Relaxed crystal structures

TcO3F (P21/c), relaxed in PBE:
{"group": "P2_1/c", "cell": {"a": 6.499, "b": 5.376, "c": 9.457, "beta": 91.54}, "sites": [["Tc", "4e", 0.1551, 0.1058, 0.3631], ["O", "4e", 0.033, 0.2532, 0.2221], ["O", "4e", 0.2581, 0.1606, 0.9588], ["O", "4e", 0.3571, 0.5431, 0.7954], ["F", "4e", 0.1404, 0.6299, 0.0333]]}

TaOF3 (Cmcm), relaxed in PBE:
{"group": "Cmcm", "cell": {"a": 9.785, "b": 5.648, "c": 5.656}, "sites": [["Ta", "4c", 0, 0.224, 0.25], ["O", "4a", 0, 0, 0], ["F", "4b", 0, 0.5, 0], ["F", "8g", 0.1888, 0.2874, 0.25]]}

YOF (R-3m), relaxed in PBE:
{"group": "R-3m", "cell": {"a": 3.82, "c": 19.107}, "sites": [["Y", "6c", 0, 0, 0.2408], ["O", "6c", 0, 0, 0.1218], ["F", "6c", 0, 0, 0.3701]]}

Hf2OF6 (I4/mmm), relaxed in PBE:
{"group": "I4/mmm", "cell": {"a": 4.177, "c": 16.035}, "sites": [["Hf", "4e", 0, 0, 0.1229], ["O", "2a", 0, 0, 0], ["F", "8g", 0, 0.5, 0.1214], ["F", "4e", 0, 0, 0.2452]]}

HfF4 (I4/mmm), relaxed in PBE:
{"group": "I4/mmm", "cell": {"a": 4.166, "c": 8.351}, "sites": [["Hf", "2a", 0, 0, 0], ["F", "4c", 0, 0.5, 0], ["F", "4e", 0, 0, 0.2326]]}

HfOF2 (P21/c), relaxed in PBE:
{"group": "P2_1/c", "cell": {"a": 8.12, "b": 5.093, "c": 5.418, "beta": 103.61}, "sites": [["Hf", "4e", 0.1787, 0.044, 0.2231], ["O", "4e", 0.0391, 0.313, 0.3667], ["F", "4e", 0.2631, 0.7366, 0.48], ["F", "4e", 0.3395, 0.2191, 0.5656]]}

ThOF2 (P63/mmc), relaxed in PBE:
{"group": "P6_3/mmc", "cell": {"a": 4.011, "c": 7.592}, "sites": [["Th", "2c", "1/3", "2/3", 0.25], ["O", "2b", 0, 0, 0.25], ["F", "4f", "1/3", "2/3", 0.5748]]}

AlOF (Pmmn), relaxed in PBE:
{"group": "Pmmn", "origin": 1, "cell": {"a": 3.683, "b": 2.867, "c": 6.615}, "sites": [["Al", "2b", 0, 0.5, 0.1277], ["O", "2a", 0, 0, 0.9246], ["F", "2a", 0, 0, 0.3052]]}

AlOF (P-3), relaxed in PBE:
{"group": "P-3", "cell": {"a": 4.857, "c": 9.709}, "sites": [["Al", "2d", "1/3", "2/3", 0.0301], ["Al", "2d", "1/3", "2/3", 0.759], ["Al", "2c", 0, 0, 0.2081], ["O", "6g", 0.3582, 0.3337, 0.113], ["F", "6g", 0.3203, 0.0413, 0.3281]]}

HfOF2 (Pca21), relaxed in PBE:
{"group": "Pca2_1", "cell": {"a": 5.313, "b": 8.149, "c": 5.046}, "sites": [["Hf", "4a", 0.0314, 0.1657, 0], ["O", "4a", 0.3628, 0.0406, 0.1446], ["F", "4a", 0.7257, 0.267, 0.2335], ["F", "4a", 0.1985, 0.3141, 0.2855]]}

ThOF2 (P21/c), relaxed in PBE:
{"group": "P2_1/c", "cell": {"a": 7.489, "b": 5.565, "c": 6.28, "beta": 107.6}, "sites": [["Th", "4e", 0.2157, 0.0397, 0.2427], ["O", "4e", 0.0502, 0.3061, 0.3879], ["F", "4e", 0.2921, 0.7087, 0.4837], ["F", "4e", 0.3984, 0.1655, 0.6243]]}

Al4O5F2 (Amm2), relaxed in PBE:
{"group": "Amm2", "cell": {"a": 2.91, "b": 3.724, "c": 21.521}, "sites": [["Al", "2b", 0.5, 0, 0.0379], ["Al", "2a", 0, 0, 0.4604], ["Al", "2a", 0, 0, 0.175], ["Al", "2b", 0.5, 0, 0.7518], ["O", "2a", 0, 0, 0.9751], ["O", "2b", 0.5, 0, 0.52], ["O", "2a", 0, 0, 0.095], ["O", "2a", 0, 0, 0.6928], ["O", "2b", 0.5, 0, 0.2307], ["F", "2b", 0.5, 0, 0.404], ["F", "2a", 0, 0, 0.8058]]}

BiOF (P4/nmm), relaxed in PBE:
{"group": "P4/nmm", "origin": 1, "cell": {"a": 3.8, "c": 6.242}, "sites": [["Bi", "2c", 0, 0.5, 0.2081], ["O", "2a", 0, 0, 0], ["F", "2c", 0, 0.5, 0.6457]]}
